Relaxed structures from a DFT study of the fcc Cu(111) / 7 atomic planes of bcc Ta(110) / fcc Cu(111) junction

They can include metastable forms and reference structures, such as a clean host or a free molecule. Learned potentials proposed many of the starting structures, and made any amorphous part.

The stack (Cu140Ta70), relaxed in r2SCAN under constraints:
210
Lattice="8.7011 0 0 2.3078 8.8977 0 0 0 49" pbc="T T F"
Cu 2.976 0.09 6.5
Cu 7.327 0.09 6.5
Cu 0.82 1.361 6.5
Cu 5.17 1.361 6.5
Cu 3.014 2.632 6.5
Cu 7.365 2.632 6.5
Cu 5.208 3.903 6.5
Cu 9.559 3.903 6.5
Cu 3.052 5.174 6.5
Cu 7.402 5.174 6.5
Cu 5.246 6.445 6.5
Cu 9.597 6.445 6.5
Cu 3.09 7.716 6.5
Cu 7.44 7.716 6.5
Cu 1.511 0.072 8.565
Cu 5.861 0.072 8.565
Cu 3.705 1.343 8.565
Cu 8.056 1.343 8.565
Cu 1.549 2.614 8.565
Cu 5.899 2.614 8.565
Cu 3.743 3.885 8.565
Cu 8.093 3.885 8.565
Cu 1.587 5.156 8.565
Cu 5.937 5.156 8.565
Cu 3.781 6.427 8.565
Cu 8.131 6.427 8.565
Cu 5.975 7.699 8.565
Cu 10.326 7.699 8.565
Cu 0.044 0.018 10.612
Cu 4.4 0.039 10.641
Cu 2.252 1.299 10.589
Cu 6.604 1.314 10.619
Cu 4.459 2.592 10.588
Cu 8.803 2.597 10.596
Cu 2.295 3.877 10.601
Cu 6.645 3.88 10.601
Cu 4.48 5.146 10.625
Cu 8.827 5.148 10.632
Cu 6.667 6.41 10.644
Cu 8.859 7.662 10.643
Cu 2.311 6.402 10.662
Cu 4.503 7.666 10.656
Cu 0.767 1.257 12.589
Cu 2.991 2.55 12.575
Cu 7.339 2.623 12.626
Cu 5.19 3.847 12.641
Cu 9.549 3.883 12.644
Cu 2.903 0.011 12.722
Cu 7.274 0.009 12.683
Cu 5.119 1.319 12.67
Cu 3.046 5.12 12.721
Cu 7.374 5.121 12.724
Cu 5.227 6.388 12.748
Cu 7.403 7.659 12.741
Cu 9.551 6.369 12.795
Cu 3.023 7.623 12.786
Cu 1.526 2.501 14.518
Cu 8.006 1.385 14.597
Cu 5.917 2.566 14.747
Cu 3.745 3.669 14.656
Cu 5.793 0.153 14.758
Cu 3.567 1.257 14.785
Cu 8.23 3.853 14.807
Cu 5.909 4.973 14.796
Cu 1.287 0.012 14.874
Cu 1.751 5.081 14.894
Cu 8 6.328 14.885
Cu 3.882 6.373 14.898
Cu 5.965 7.716 14.851
Cu 10.107 7.652 14.918
Ta 1.527 2.688 17.038
Ta 8.032 0.841 17.074
Ta 4.783 1.781 17.081
Ta 6.966 3.559 17.091
Ta 3.735 4.49 17.086
Ta 9.155 5.345 17.135
Ta 5.936 6.237 17.118
Ta 2.686 7.108 17.144
Ta 8.131 7.979 17.117
Ta 4.904 8.89 17.124
Ta 0.951 0.449 19.393
Ta 6.398 1.326 19.377
Ta 3.15 2.232 19.367
Ta 8.602 3.099 19.372
Ta 5.356 4.002 19.384
Ta 2.099 4.885 19.403
Ta 7.556 5.775 19.413
Ta 4.302 6.673 19.416
Ta 9.762 7.558 19.418
Ta 6.503 8.455 19.404
Ta 8.022 0.887 21.707
Ta 4.773 1.776 21.708
Ta 1.523 2.663 21.699
Ta 6.976 3.55 21.707
Ta 3.726 4.438 21.711
Ta 9.177 5.331 21.724
Ta 5.927 6.221 21.723
Ta 2.678 7.113 21.732
Ta 8.128 8.007 21.724
Ta 4.878 8.897 21.72
Ta 0.944 0.443 24.058
Ta 6.395 1.329 24.056
Ta 3.145 2.216 24.055
Ta 8.596 3.106 24.052
Ta 5.347 3.992 24.051
Ta 2.097 4.885 24.052
Ta 7.549 5.775 24.054
Ta 4.299 6.668 24.056
Ta 9.751 7.561 24.061
Ta 6.501 8.449 24.059
Ta 8.017 0.885 26.405
Ta 4.768 1.771 26.41
Ta 1.519 2.659 26.398
Ta 6.969 3.547 26.394
Ta 3.72 4.44 26.383
Ta 9.171 5.33 26.385
Ta 5.921 6.222 26.38
Ta 2.671 7.116 26.393
Ta 8.122 8.005 26.397
Ta 4.873 8.895 26.407
Ta 0.937 0.432 28.74
Ta 6.391 1.339 28.742
Ta 3.142 2.207 28.736
Ta 8.596 3.107 28.72
Ta 5.337 3.995 28.703
Ta 2.095 4.881 28.697
Ta 7.541 5.781 28.693
Ta 4.298 6.668 28.697
Ta 9.743 7.56 28.712
Ta 6.498 8.456 28.722
Ta 8.013 0.882 31.034
Ta 1.498 2.662 31.011
Ta 6.968 3.599 31.011
Ta 3.696 4.454 30.973
Ta 9.171 5.341 30.989
Ta 5.929 6.222 30.967
Ta 2.663 7.085 31.004
Ta 8.142 7.994 30.994
Ta 4.873 8.848 31.05
Ta 4.767 1.795 31.066
Cu 4.993 4.158 33.21
Cu 2.554 5.407 33.227
Cu 7.135 5.454 33.206
Cu 4.652 6.732 33.199
Cu 6.829 7.983 33.25
Cu 6.785 0.334 33.339
Cu 2.757 2.927 33.288
Cu 9.155 4.06 33.297
Cu 9.219 6.799 33.267
Cu 0.431 1.649 33.359
Cu 6.971 2.76 33.425
Cu 2.636 8.142 33.379
Cu 2.527 0.481 33.535
Cu 4.746 1.599 33.583
Cu 5.542 5.462 35.309
Cu 7.716 6.707 35.347
Cu 1.162 2.894 35.418
Cu 3.365 4.193 35.357
Cu 7.687 4.166 35.389
Cu 9.864 5.429 35.361
Cu 3.341 6.703 35.368
Cu 5.53 7.955 35.424
Cu 9.896 7.966 35.431
Cu 5.429 0.296 35.488
Cu 1.076 0.356 35.508
Cu 7.641 1.582 35.464
Cu 3.289 1.654 35.543
Cu 5.502 2.926 35.477
Cu 4.073 5.425 37.449
Cu 3.972 0.32 37.516
Cu 8.318 0.322 37.518
Cu 1.813 1.613 37.525
Cu 6.168 1.605 37.505
Cu 4.024 2.903 37.512
Cu 8.369 2.883 37.479
Cu 1.875 4.156 37.463
Cu 6.225 4.17 37.48
Cu 8.417 5.419 37.462
Cu 1.907 6.677 37.474
Cu 6.261 6.682 37.46
Cu 4.092 7.944 37.497
Cu 8.445 7.939 37.498
Cu 2.526 0.312 39.545
Cu 6.877 0.312 39.545
Cu 4.72 1.583 39.545
Cu 9.071 1.583 39.545
Cu 2.564 2.854 39.545
Cu 6.915 2.854 39.545
Cu 4.758 4.125 39.545
Cu 9.109 4.125 39.545
Cu 2.602 5.396 39.545
Cu 6.952 5.396 39.545
Cu 4.796 6.667 39.545
Cu 9.147 6.667 39.545
Cu 2.64 7.938 39.545
Cu 6.99 7.938 39.545
Cu 1.061 0.294 41.611
Cu 5.411 0.294 41.611
Cu 3.255 1.565 41.611
Cu 7.606 1.565 41.611
Cu 1.099 2.836 41.611
Cu 5.449 2.836 41.611
Cu 3.293 4.107 41.611
Cu 7.643 4.107 41.611
Cu 5.487 5.378 41.611
Cu 9.838 5.378 41.611
Cu 3.331 6.649 41.611
Cu 7.681 6.649 41.611
Cu 5.525 7.92 41.611
Cu 9.875 7.92 41.611

The stack (Cu140Ta70), relaxed in r2SCAN under constraints:
210
Lattice="8.7011 0 0 2.3078 8.8977 0 0 0 49" pbc="T T F"
Cu 2.976 0.09 6.5
Cu 7.327 0.09 6.5
Cu 0.82 1.361 6.5
Cu 5.17 1.361 6.5
Cu 3.014 2.632 6.5
Cu 7.365 2.632 6.5
Cu 5.208 3.903 6.5
Cu 9.559 3.903 6.5
Cu 3.052 5.174 6.5
Cu 7.402 5.174 6.5
Cu 5.246 6.445 6.5
Cu 9.597 6.445 6.5
Cu 3.09 7.716 6.5
Cu 7.44 7.716 6.5
Cu 1.511 0.072 8.565
Cu 5.861 0.072 8.565
Cu 3.705 1.343 8.565
Cu 8.056 1.343 8.565
Cu 1.549 2.614 8.565
Cu 5.899 2.614 8.565
Cu 3.743 3.885 8.565
Cu 8.093 3.885 8.565
Cu 1.587 5.156 8.565
Cu 5.937 5.156 8.565
Cu 3.781 6.427 8.565
Cu 8.131 6.427 8.565
Cu 5.975 7.699 8.565
Cu 10.326 7.699 8.565
Cu 0.062 0.06 10.595
Cu 4.418 0.058 10.593
Cu 2.251 1.335 10.614
Cu 6.599 1.339 10.613
Cu 4.436 2.602 10.637
Cu 8.783 2.598 10.65
Cu 6.626 3.861 10.649
Cu 4.467 5.122 10.649
Cu 8.819 5.11 10.632
Cu 2.318 6.375 10.6
Cu 6.674 6.395 10.633
Cu 4.529 7.664 10.586
Cu 8.875 7.674 10.608
Cu 2.269 3.854 10.662
Cu 2.957 0.02 12.599
Cu 7.304 0.082 12.625
Cu 9.54 6.353 12.64
Cu 3.051 7.621 12.57
Cu 0.809 1.322 12.686
Cu 5.146 1.308 12.677
Cu 2.999 2.573 12.744
Cu 7.355 5.112 12.727
Cu 5.177 6.378 12.696
Cu 7.399 7.691 12.651
Cu 7.326 2.569 12.76
Cu 5.176 3.847 12.752
Cu 9.5 3.814 12.802
Cu 2.975 5.081 12.756
Cu 10.298 7.684 14.535
Cu 3.815 8.8 14.569
Cu 3.705 1.128 14.724
Cu 8.07 6.514 14.697
Cu 5.937 0.036 14.771
Cu 5.823 2.468 14.838
Cu 5.886 5.207 14.823
Cu 3.575 6.344 14.825
Cu 5.897 7.617 14.753
Cu 8.203 1.289 14.861
Cu 1.684 2.538 14.916
Cu 7.906 3.814 14.902
Cu 3.786 3.86 14.89
Cu 1.342 5.114 14.901
Ta 10.237 7.434 17.048
Ta 1.431 0.382 17.059
Ta 6.877 1.24 17.116
Ta 3.647 2.15 17.107
Ta 9.088 3.014 17.145
Ta 5.842 3.894 17.123
Ta 2.62 4.78 17.14
Ta 8.041 5.635 17.103
Ta 4.82 6.571 17.103
Ta 7.007 8.353 17.076
Ta 8.515 0.775 19.388
Ta 5.271 1.673 19.398
Ta 2.015 2.563 19.415
Ta 7.473 3.45 19.419
Ta 4.217 4.35 19.417
Ta 9.675 5.235 19.41
Ta 6.416 6.125 19.394
Ta 3.169 7.023 19.376
Ta 8.621 7.893 19.37
Ta 5.374 8.801 19.368
Ta 1.438 0.336 21.7
Ta 6.891 1.226 21.713
Ta 3.641 2.115 21.719
Ta 9.093 3.008 21.733
Ta 5.842 3.899 21.73
Ta 2.592 4.789 21.731
Ta 8.043 5.68 21.719
Ta 4.792 6.57 21.713
Ta 10.244 7.457 21.7
Ta 6.996 8.345 21.703
Ta 8.512 0.783 24.047
Ta 8.618 7.901 24.049
Ta 5.368 8.785 24.046
Ta 5.262 1.67 24.051
Ta 2.013 2.563 24.057
Ta 7.464 3.457 24.063
Ta 4.215 4.343 24.064
Ta 9.666 5.237 24.064
Ta 6.416 6.122 24.058
Ta 3.166 7.011 24.054
Ta 1.434 0.338 26.375
Ta 6.884 1.229 26.382
Ta 3.635 2.12 26.382
Ta 9.086 3.011 26.398
Ta 5.836 3.902 26.402
Ta 2.587 4.788 26.412
Ta 8.039 5.678 26.407
Ta 4.79 6.565 26.406
Ta 10.242 7.454 26.391
Ta 6.991 8.343 26.387
Ta 8.511 0.78 28.693
Ta 5.256 1.68 28.692
Ta 2.013 2.566 28.705
Ta 7.456 3.454 28.718
Ta 4.21 4.354 28.736
Ta 9.661 5.223 28.74
Ta 6.414 6.131 28.741
Ta 3.162 7.003 28.72
Ta 8.618 7.9 28.711
Ta 5.36 8.792 28.691
Ta 1.433 0.352 30.966
Ta 6.876 1.225 30.988
Ta 3.667 2.116 30.971
Ta 9.069 2.968 31.018
Ta 5.866 3.897 31.009
Ta 8.048 5.68 31.033
Ta 4.762 6.605 31.046
Ta 10.231 7.466 30.992
Ta 6.981 8.381 30.994
Ta 2.563 4.755 31.066
Cu 0.316 1.192 33.228
Cu 4.896 1.233 33.203
Cu 2.429 2.498 33.22
Cu 2.877 7.568 33.24
Cu 5.081 8.817 33.183
Cu 6.989 2.584 33.285
Cu 4.637 3.724 33.297
Cu 9.289 6.308 33.331
Cu 9.245 8.745 33.28
Cu 9.146 3.911 33.42
Cu 6.935 4.993 33.362
Cu 7.101 7.423 33.38
Cu 4.892 6.227 33.543
Cu 2.672 5.111 33.572
Cu 3.34 1.216 35.305
Cu 3.473 8.852 35.33
Cu 7.663 1.192 35.365
Cu 1.14 2.463 35.385
Cu 5.516 2.46 35.367
Cu 7.764 6.251 35.448
Cu 5.619 7.583 35.445
Cu 9.982 7.56 35.395
Cu 7.797 8.824 35.375
Cu 3.335 3.705 35.456
Cu 7.701 3.728 35.451
Cu 5.545 4.955 35.489
Cu 9.899 5.025 35.52
Cu 3.42 6.326 35.529
Cu 1.881 1.183 37.446
Cu 6.225 1.177 37.465
Cu 4.067 2.438 37.471
Cu 8.413 2.438 37.482
Cu 1.897 3.707 37.506
Cu 6.25 3.702 37.504
Cu 4.088 4.985 37.516
Cu 8.434 4.988 37.518
Cu 1.936 6.28 37.52
Cu 6.287 6.269 37.496
Cu 8.49 7.544 37.471
Cu 4.145 7.566 37.503
Cu 6.342 8.824 37.471
Cu 10.695 8.815 37.456
Cu 0.413 1.16 39.545
Cu 4.764 1.16 39.545
Cu 2.607 2.431 39.545
Cu 6.958 2.431 39.545
Cu 4.801 3.702 39.545
Cu 9.152 3.702 39.545
Cu 2.645 4.973 39.545
Cu 6.996 4.973 39.545
Cu 4.839 6.244 39.545
Cu 9.19 6.244 39.545
Cu 2.683 7.515 39.545
Cu 7.033 7.515 39.545
Cu 4.877 8.786 39.545
Cu 9.228 8.786 39.545
Cu 3.298 1.142 41.61
Cu 7.649 1.142 41.61
Cu 1.142 2.413 41.61
Cu 5.492 2.413 41.61
Cu 3.336 3.684 41.61
Cu 7.687 3.684 41.61
Cu 5.53 4.955 41.61
Cu 9.881 4.955 41.61
Cu 3.374 6.226 41.61
Cu 7.724 6.226 41.61
Cu 5.568 7.497 41.61
Cu 9.919 7.497 41.61
Cu 3.412 8.768 41.61
Cu 7.762 8.768 41.61

The stack (Cu140Ta70), relaxed in r2SCAN under constraints:
210
Lattice="8.7011 0 0 2.3078 8.8977 0 0 0 49" pbc="T T F"
Cu 2.976 0.09 6.5
Cu 7.327 0.09 6.5
Cu 0.82 1.361 6.5
Cu 5.17 1.361 6.5
Cu 3.014 2.632 6.5
Cu 7.365 2.632 6.5
Cu 5.208 3.903 6.5
Cu 9.559 3.903 6.5
Cu 3.052 5.174 6.5
Cu 7.402 5.174 6.5
Cu 5.246 6.445 6.5
Cu 9.597 6.445 6.5
Cu 3.09 7.716 6.5
Cu 7.44 7.716 6.5
Cu 1.511 0.072 8.565
Cu 5.861 0.072 8.565
Cu 3.705 1.343 8.565
Cu 8.056 1.343 8.565
Cu 1.549 2.614 8.565
Cu 5.899 2.614 8.565
Cu 3.743 3.885 8.565
Cu 8.093 3.885 8.565
Cu 1.587 5.156 8.565
Cu 5.937 5.156 8.565
Cu 3.781 6.427 8.565
Cu 8.131 6.427 8.565
Cu 5.975 7.699 8.565
Cu 10.326 7.699 8.565
Cu 0.063 0.044 10.62
Cu 4.412 0.031 10.593
Cu 2.262 1.327 10.596
Cu 6.617 1.324 10.592
Cu 4.456 2.607 10.6
Cu 8.804 2.611 10.604
Cu 2.285 3.879 10.633
Cu 6.64 3.877 10.624
Cu 8.827 5.14 10.643
Cu 2.317 6.392 10.643
Cu 4.512 7.646 10.612
Cu 8.867 7.668 10.642
Cu 4.471 5.134 10.663
Cu 6.663 6.398 10.658
Cu 5.149 1.283 12.584
Cu 0.804 1.357 12.625
Cu 3.015 2.615 12.643
Cu 7.352 2.582 12.648
Cu 5.234 8.882 12.591
Cu 7.284 0.056 12.672
Cu 5.213 3.853 12.716
Cu 9.539 3.856 12.73
Cu 7.393 5.12 12.743
Cu 9.567 6.388 12.74
Cu 3.042 7.633 12.682
Cu 7.377 7.647 12.726
Cu 3.016 5.102 12.801
Cu 5.189 6.358 12.791
Cu 3.67 1.221 14.526
Cu 1.452 0.104 14.595
Cu 8.093 1.313 14.746
Cu 5.902 2.402 14.665
Cu 5.743 0.002 14.796
Cu 1.706 2.595 14.796
Cu 8.078 3.714 14.808
Cu 8.133 6.45 14.84
Cu 10.259 7.781 14.752
Cu 3.929 3.816 14.881
Cu 1.477 5.068 14.9
Cu 6.055 5.107 14.885
Cu 3.59 6.389 14.932
Cu 5.779 7.647 14.888
Ta 3.81 1.462 17.04
Ta 7.022 0.546 17.082
Ta 9.204 2.326 17.093
Ta 6.003 3.262 17.085
Ta 2.694 4.112 17.136
Ta 8.196 5.008 17.121
Ta 4.927 5.876 17.146
Ta 10.395 6.751 17.121
Ta 7.145 7.656 17.126
Ta 3.915 8.515 17.076
Ta 8.655 0.097 19.374
Ta 5.407 1.003 19.373
Ta 2.159 1.871 19.37
Ta 7.613 2.772 19.389
Ta 4.356 3.657 19.401
Ta 9.813 4.545 19.416
Ta 6.558 5.444 19.416
Ta 3.316 6.33 19.422
Ta 8.76 7.224 19.404
Ta 5.516 8.118 19.398
Ta 7.031 0.548 21.709
Ta 3.783 1.437 21.7
Ta 9.235 2.322 21.709
Ta 5.986 3.213 21.712
Ta 2.734 4.103 21.725
Ta 8.188 4.995 21.726
Ta 4.936 5.885 21.734
Ta 10.389 6.781 21.726
Ta 7.137 7.668 21.723
Ta 3.889 8.559 21.709
Ta 8.658 0.104 24.057
Ta 5.408 0.991 24.055
Ta 2.158 1.88 24.052
Ta 7.61 2.767 24.051
Ta 4.36 3.66 24.053
Ta 9.812 4.551 24.055
Ta 6.563 5.443 24.059
Ta 3.313 6.336 24.063
Ta 8.765 7.225 24.061
Ta 5.515 8.115 24.06
Ta 7.034 0.546 26.409
Ta 3.786 1.436 26.395
Ta 9.235 2.323 26.391
Ta 5.988 3.218 26.381
Ta 2.736 4.107 26.385
Ta 8.189 5 26.383
Ta 4.937 5.891 26.397
Ta 10.389 6.783 26.401
Ta 7.14 7.668 26.41
Ta 3.891 8.559 26.406
Ta 8.659 0.113 28.748
Ta 5.41 0.983 28.724
Ta 2.163 1.883 28.719
Ta 7.607 2.772 28.694
Ta 4.365 3.659 28.699
Ta 9.812 4.559 28.691
Ta 6.569 5.445 28.707
Ta 3.312 6.336 28.715
Ta 8.765 7.231 28.737
Ta 5.514 8.105 28.737
Ta 3.79 1.448 31.001
Ta 9.216 2.362 30.999
Ta 5.994 3.233 30.97
Ta 2.728 4.106 30.987
Ta 8.231 4.997 30.971
Ta 4.918 5.85 31.015
Ta 10.438 6.776 31.006
Ta 3.917 8.563 31.036
Ta 6.992 0.574 31.056
Ta 7.105 7.625 31.063
Cu 5.173 1.638 33.247
Cu 7.385 2.885 33.182
Cu 4.958 4.154 33.25
Cu 9.52 4.186 33.191
Cu 7.057 5.468 33.234
Cu 2.88 0.363 33.34
Cu 2.877 2.808 33.3
Cu 2.919 5.532 33.265
Cu 9.251 6.694 33.301
Cu 0.729 1.502 33.403
Cu 5.072 6.871 33.394
Cu 2.834 7.946 33.367
Cu 7.307 8.102 33.55
Cu 7.225 0.331 33.561
Cu 5.792 2.914 35.34
Cu 7.967 4.183 35.305
Cu 3.597 1.619 35.405
Cu 1.418 2.896 35.385
Cu 3.591 4.157 35.372
Cu 1.443 5.426 35.357
Cu 5.766 5.428 35.389
Cu 3.627 6.689 35.439
Cu 1.377 0.311 35.457
Cu 5.739 0.391 35.532
Cu 7.943 1.659 35.463
Cu 7.957 6.676 35.451
Cu 10.167 7.919 35.494
Cu 5.826 7.984 35.507
Cu 6.51 4.146 37.449
Cu 4.255 0.341 37.52
Cu 8.607 0.332 37.502
Cu 2.108 1.608 37.476
Cu 6.465 1.63 37.509
Cu 4.314 2.879 37.46
Cu 8.663 2.893 37.48
Cu 2.153 4.142 37.468
Cu 4.341 5.402 37.484
Cu 8.697 5.404 37.468
Cu 2.18 6.665 37.502
Cu 6.526 6.671 37.507
Cu 4.364 7.947 37.517
Cu 8.716 7.947 37.52
Cu 2.812 0.308 39.548
Cu 7.162 0.308 39.548
Cu 0.655 1.579 39.548
Cu 5.006 1.579 39.548
Cu 2.85 2.85 39.548
Cu 7.2 2.85 39.548
Cu 5.044 4.121 39.548
Cu 9.394 4.121 39.548
Cu 2.888 5.392 39.548
Cu 7.238 5.392 39.548
Cu 5.082 6.663 39.548
Cu 9.432 6.663 39.548
Cu 2.925 7.934 39.548
Cu 7.276 7.934 39.548
Cu 1.346 0.29 41.613
Cu 5.697 0.29 41.613
Cu 3.541 1.561 41.613
Cu 7.891 1.561 41.613
Cu 1.384 2.832 41.613
Cu 5.735 2.832 41.613
Cu 3.578 4.103 41.613
Cu 7.929 4.103 41.613
Cu 1.422 5.374 41.613
Cu 5.773 5.374 41.613
Cu 3.616 6.645 41.613
Cu 7.967 6.645 41.613
Cu 5.811 7.916 41.613
Cu 10.161 7.916 41.613

The stack (Cu139Ta70), relaxed in r2SCAN under constraints:
209
Lattice="8.7011 0 0 2.3078 8.8977 0 0 0 49" pbc="T T F"
Cu 2.976 0.09 6.5
Cu 7.327 0.09 6.5
Cu 0.82 1.361 6.5
Cu 5.17 1.361 6.5
Cu 3.014 2.632 6.5
Cu 7.365 2.632 6.5
Cu 5.208 3.903 6.5
Cu 9.559 3.903 6.5
Cu 3.052 5.174 6.5
Cu 7.402 5.174 6.5
Cu 5.246 6.445 6.5
Cu 9.597 6.445 6.5
Cu 3.09 7.716 6.5
Cu 7.44 7.716 6.5
Cu 1.511 0.072 8.565
Cu 5.861 0.072 8.565
Cu 3.705 1.343 8.565
Cu 8.056 1.343 8.565
Cu 1.549 2.614 8.565
Cu 5.899 2.614 8.565
Cu 3.743 3.885 8.565
Cu 8.093 3.885 8.565
Cu 1.587 5.156 8.565
Cu 5.937 5.156 8.565
Cu 3.781 6.427 8.565
Cu 8.131 6.427 8.565
Cu 5.975 7.699 8.565
Cu 10.326 7.699 8.565
Cu 0.046 0.044 10.618
Cu 4.396 0.026 10.61
Cu 2.261 1.323 10.627
Cu 6.597 1.314 10.581
Cu 4.446 2.605 10.607
Cu 8.796 2.602 10.588
Cu 2.293 3.869 10.63
Cu 6.634 3.879 10.605
Cu 4.471 5.146 10.643
Cu 8.832 5.134 10.632
Cu 2.321 6.401 10.642
Cu 6.658 6.393 10.645
Cu 4.515 7.672 10.645
Cu 8.856 7.657 10.629
Cu 0.778 1.345 12.625
Cu 5.101 1.276 12.594
Cu 7.321 2.568 12.595
Cu 2.95 0.046 12.715
Cu 7.226 0.034 12.654
Cu 3.032 2.582 12.702
Cu 9.544 3.825 12.685
Cu 5.196 3.868 12.684
Cu 7.393 5.112 12.72
Cu 9.564 6.384 12.724
Cu 7.353 7.628 12.716
Cu 3.036 7.67 12.7
Cu 3.008 5.098 12.757
Cu 5.175 6.367 12.775
Cu 1.431 0.174 14.64
Cu 5.836 2.415 14.578
Cu 7.976 1.282 14.681
Cu 8.076 3.669 14.716
Cu 10.191 7.792 14.748
Cu 5.473 0.054 14.767
Cu 1.727 2.545 14.762
Cu 3.884 3.843 14.84
Cu 1.447 5.019 14.819
Cu 8.113 6.457 14.83
Cu 6.054 5.072 14.863
Cu 3.503 6.395 14.871
Cu 5.663 7.625 14.862
Ta 3.61 1.255 16.766
Ta 6.851 0.371 16.99
Ta 9.083 2.133 16.994
Ta 5.824 3.074 17.011
Ta 8.033 4.83 17.049
Ta 3.728 8.318 17.034
Ta 2.541 3.931 17.061
Ta 4.77 5.692 17.074
Ta 10.213 6.578 17.06
Ta 6.994 7.475 17.072
Ta 5.217 0.828 19.24
Ta 2.01 1.675 19.242
Ta 7.448 2.582 19.294
Ta 4.188 3.468 19.309
Ta 9.644 4.357 19.331
Ta 6.39 5.255 19.343
Ta 3.151 6.142 19.346
Ta 8.594 7.045 19.338
Ta 5.352 7.928 19.319
Ta 10.787 8.819 19.301
Ta 6.859 0.365 21.621
Ta 3.612 1.251 21.595
Ta 9.066 2.134 21.616
Ta 5.813 3.02 21.616
Ta 2.564 3.912 21.627
Ta 8.014 4.804 21.641
Ta 10.221 6.594 21.646
Ta 6.968 7.487 21.634
Ta 3.72 8.376 21.624
Ta 4.767 5.698 21.664
Ta 5.235 0.804 23.961
Ta 1.984 1.692 23.959
Ta 7.434 2.576 23.962
Ta 4.185 3.471 23.958
Ta 9.637 4.359 23.962
Ta 6.389 5.252 23.975
Ta 3.139 6.149 23.979
Ta 8.591 7.037 23.971
Ta 5.342 7.929 23.968
Ta 10.795 8.815 23.97
Ta 6.859 0.358 26.322
Ta 3.609 1.246 26.305
Ta 9.058 2.135 26.306
Ta 5.809 3.025 26.294
Ta 2.559 3.915 26.293
Ta 8.009 4.81 26.29
Ta 4.761 5.702 26.306
Ta 10.214 6.591 26.307
Ta 6.963 7.482 26.317
Ta 3.714 8.371 26.317
Ta 5.232 0.792 28.644
Ta 1.984 1.694 28.631
Ta 7.427 2.579 28.613
Ta 4.185 3.467 28.608
Ta 9.63 4.367 28.6
Ta 6.388 5.252 28.608
Ta 3.132 6.146 28.619
Ta 8.588 7.041 28.632
Ta 5.334 7.916 28.648
Ta 10.788 8.822 28.655
Ta 3.596 1.248 30.921
Ta 9.049 2.183 30.922
Ta 5.792 3.039 30.883
Ta 2.557 3.926 30.897
Ta 8.023 4.808 30.875
Ta 4.748 5.67 30.913
Ta 10.24 6.578 30.9
Ta 3.718 8.367 30.944
Ta 6.845 0.371 30.979
Ta 6.952 7.431 30.958
Cu 7.119 2.788 33.114
Cu 4.693 4.03 33.147
Cu 9.268 4.079 33.104
Cu 6.784 5.359 33.115
Cu 4.879 1.553 33.193
Cu 2.593 2.684 33.216
Cu 2.658 5.42 33.163
Cu 8.955 6.615 33.16
Cu 2.513 7.854 33.249
Cu 2.552 0.269 33.267
Cu 0.409 1.395 33.347
Cu 4.775 6.768 33.276
Cu 6.977 8.019 33.433
Cu 6.89 0.248 33.499
Cu 7.676 4.089 35.216
Cu 9.85 5.335 35.247
Cu 3.294 1.516 35.328
Cu 1.121 2.797 35.302
Cu 5.498 2.816 35.268
Cu 3.297 4.056 35.272
Cu 5.474 5.329 35.278
Cu 3.329 6.591 35.331
Cu 7.661 6.584 35.33
Cu 1.071 0.205 35.376
Cu 7.639 1.559 35.394
Cu 9.867 7.821 35.397
Cu 5.519 7.878 35.409
Cu 5.423 0.282 35.451
Cu 3.947 0.238 37.433
Cu 8.302 0.23 37.416
Cu 1.801 1.509 37.389
Cu 6.158 1.529 37.423
Cu 4.008 2.782 37.372
Cu 8.359 2.797 37.393
Cu 1.85 4.047 37.372
Cu 6.208 4.05 37.358
Cu 4.041 5.304 37.383
Cu 8.395 5.309 37.366
Cu 1.879 6.565 37.404
Cu 6.226 6.57 37.405
Cu 4.061 7.844 37.425
Cu 8.414 7.844 37.425
Cu 2.504 0.208 39.455
Cu 6.855 0.208 39.455
Cu 4.698 1.479 39.455
Cu 9.049 1.479 39.455
Cu 2.542 2.75 39.455
Cu 6.893 2.75 39.455
Cu 4.736 4.021 39.455
Cu 9.087 4.021 39.455
Cu 2.58 5.293 39.455
Cu 6.93 5.293 39.455
Cu 4.774 6.564 39.455
Cu 9.125 6.564 39.455
Cu 2.618 7.835 39.455
Cu 6.968 7.835 39.455
Cu 1.039 0.19 41.52
Cu 5.389 0.19 41.52
Cu 3.233 1.461 41.52
Cu 7.584 1.461 41.52
Cu 1.077 2.732 41.52
Cu 5.427 2.732 41.52
Cu 3.271 4.003 41.52
Cu 7.621 4.003 41.52
Cu 5.465 5.275 41.52
Cu 9.816 5.275 41.52
Cu 3.309 6.546 41.52
Cu 7.659 6.546 41.52
Cu 5.503 7.817 41.52
Cu 9.853 7.817 41.52
